Relaxed structures: P42/mnm RuO2(110) on P63/mmc Mo2GaC(10-10)

2 cells of RuO2(110) on 1 of Mo2GaC(10-10), with [001] along [1-210]; the film is strained by +3.7% and −2.1% in the plane and +0.8% along its normal. The learned potential PET-MAD placed the film on the substrate, for up to three pairs of terminations. DFT then relaxed up to 6 Å on each side of the interface, with the rest of the substrate held and the rest of the film rigid, and the same atoms of each slab alone.

The interface (10 C, 10 Ga, 20 Mo, 32 O and 16 Ru atoms), relaxed in r2SCAN+rVV10:
88
Lattice="3.0461 0 0 0 13.104 0 0 0 40.32" pbc="T T F"
Ga 0.005 9.828 6.782
Mo 1.524 7.93 7.897
Mo 1.523 11.73 7.898
C 0 6.566 8.322
C 3.045 13.089 8.32
Mo 1.524 1.058 9.302
Mo 1.523 5.49 9.304
Ga 1.519 9.828 9.651
Ga 0.005 3.277 9.846
Mo 3.046 7.68 10.306
Mo 0 11.975 10.304
C 1.522 0.128 11.082
C 1.521 6.42 11.082
Mo 3.045 1.239 12.026
Mo 3.044 5.309 12.029
Ga 0 9.829 12.044
Ga 1.523 3.276 12.858
Mo 1.523 7.725 12.858
Mo 1.523 11.931 12.858
C 0 0 13.738
C 0 6.552 13.738
Mo 1.523 1.173 14.617
Mo 1.523 5.379 14.617
Ga 1.523 9.828 14.617
Mo 0 7.765 15.435
Mo 0 11.873 15.428
Ga 0 3.291 15.526
C 1.523 6.612 16.387
C 1.523 13.031 16.361
Mo 0 1.159 17.188
Mo 3.046 5.411 17.29
Ga 3.046 9.834 17.432
Ga 1.522 3.315 18.14
Mo 1.523 7.708 18.051
Mo 1.523 11.978 18.056
C 3.046 6.682 19.096
C 3.046 13.027 19.058
Mo 1.522 1.145 19.69
Mo 1.522 5.603 19.934
Ga 3.045 3.334 20.676
O 1.522 0.69 21.543
O 1.522 6.801 21.497
O 3.045 2.668 22.634
O 3.045 9.196 22.623
Ru 3.045 0.617 22.839
Ru 3.045 7.192 22.769
O 3.045 11.752 22.816
Ru 1.522 4.042 22.874
Ru 1.522 10.475 22.867
O 3.045 5.275 22.968
O 1.522 7.294 24.02
O 1.522 0.638 24.059
O 1.522 10.41 24.73
O 1.522 3.818 24.771
O 3.045 5.856 25.936
Ru 1.522 0.594 25.982
O 3.045 1.881 25.996
Ru 3.045 3.856 25.988
Ru 1.522 7.151 25.961
O 3.045 8.441 25.986
Ru 3.045 10.417 25.976
O 3.045 12.404 25.965
O 1.522 3.871 27.221
O 1.522 10.423 27.221
O 1.522 0.593 27.91
O 1.522 7.145 27.91
Ru 3.045 0.594 29.145
Ru 3.045 7.146 29.145
O 3.046 2.588 29.158
Ru 1.522 3.872 29.177
O 3.045 5.151 29.161
O 3.046 9.14 29.158
Ru 1.522 10.424 29.177
O 3.045 11.703 29.161
O 1.521 0.594 30.383
O 1.521 7.146 30.383
O 1.522 3.868 31.122
O 1.522 10.42 31.122
Ru 1.519 0.596 32.243
Ru 1.519 7.148 32.243
O 3.043 1.853 32.407
Ru 3.039 3.871 32.426
O 3.041 5.89 32.406
O 3.043 8.405 32.407
Ru 3.039 10.423 32.426
O 3.041 12.442 32.406
O 1.514 3.873 33.526
O 1.514 10.425 33.526

The slab of P63/mmc Mo2GaC(10-10) alone (10 C, 10 Ga and 20 Mo atoms), relaxed in r2SCAN+rVV10:
40
Lattice="3.0461 0 0 0 13.104 0 0 0 28" pbc="T T F"
Ga 0.005 9.828 7.046
Mo 1.524 7.93 8.16
Mo 1.523 11.73 8.161
C 0 6.566 8.585
C 3.045 13.089 8.583
Mo 1.524 1.058 9.565
Mo 1.523 5.49 9.567
Ga 1.519 9.828 9.915
Ga 0.005 3.277 10.11
Mo 3.046 7.68 10.569
Mo 0 11.975 10.567
C 1.522 0.128 11.345
C 1.521 6.42 11.346
Mo 3.045 1.239 12.29
Mo 3.044 5.309 12.292
Ga 0 9.829 12.308
Ga 1.523 3.276 13.122
Mo 1.523 7.725 13.122
Mo 1.523 11.931 13.122
C 0 0 14.001
C 0 6.552 14.001
Mo 1.523 1.173 14.88
Mo 1.523 5.379 14.88
Ga 1.523 9.828 14.88
Mo 0 7.795 15.717
Mo 0 11.862 15.717
Ga 0 3.276 15.766
C 1.523 6.649 16.648
C 1.523 13.008 16.648
Mo 0 1.131 17.46
Mo 0 5.42 17.459
Ga 0 9.828 17.76
Ga 1.523 3.276 18.258
Mo 1.523 7.654 18.397
Mo 1.523 12.002 18.397
C 0 6.588 19.404
C 0 13.067 19.405
Mo 1.523 1.271 19.88
Mo 1.523 5.281 19.879
Ga 0 3.276 20.855

The strained slab of P42/mnm RuO2(110) alone (32 O and 16 Ru atoms), relaxed in r2SCAN+rVV10:
48
Lattice="3.0461 0 0 0 13.104 0 0 0 25.6" pbc="T T F"
O 1.522 0.669 6.848
O 1.522 7.22 6.848
Ru 3.045 0.668 7.943
Ru 3.045 7.221 7.943
O 3.045 2.686 7.992
O 3.045 5.203 7.992
O 3.045 9.238 7.992
O 3.045 11.755 7.992
Ru 1.522 3.944 8.147
Ru 1.522 10.496 8.147
O 1.522 0.669 9.277
O 1.522 7.22 9.277
O 1.522 3.944 9.995
O 1.522 10.496 9.995
Ru 1.522 0.668 11.188
O 3.045 1.957 11.208
Ru 3.045 3.944 11.231
O 3.045 5.93 11.207
Ru 1.522 7.22 11.189
O 3.045 8.509 11.208
Ru 3.045 10.496 11.231
O 3.045 12.482 11.207
O 1.522 3.944 12.456
O 1.522 10.496 12.456
O 1.522 0.666 13.145
O 1.522 7.218 13.145
Ru 3.045 0.666 14.38
O 0 2.661 14.393
Ru 1.523 3.945 14.411
O 3.046 5.224 14.396
Ru 3.045 7.218 14.38
O 0 9.213 14.393
Ru 1.523 10.497 14.411
O 3.046 11.776 14.396
O 1.522 0.667 15.618
O 1.522 7.219 15.618
O 1.522 3.941 16.357
O 1.522 10.493 16.357
Ru 1.52 0.669 17.477
Ru 1.52 7.221 17.477
O 3.044 1.926 17.642
O 3.042 5.963 17.64
O 3.044 8.478 17.642
O 3.042 12.515 17.64
Ru 3.04 3.944 17.661
Ru 3.04 10.496 17.661
O 1.515 3.946 18.761
O 1.515 10.498 18.761
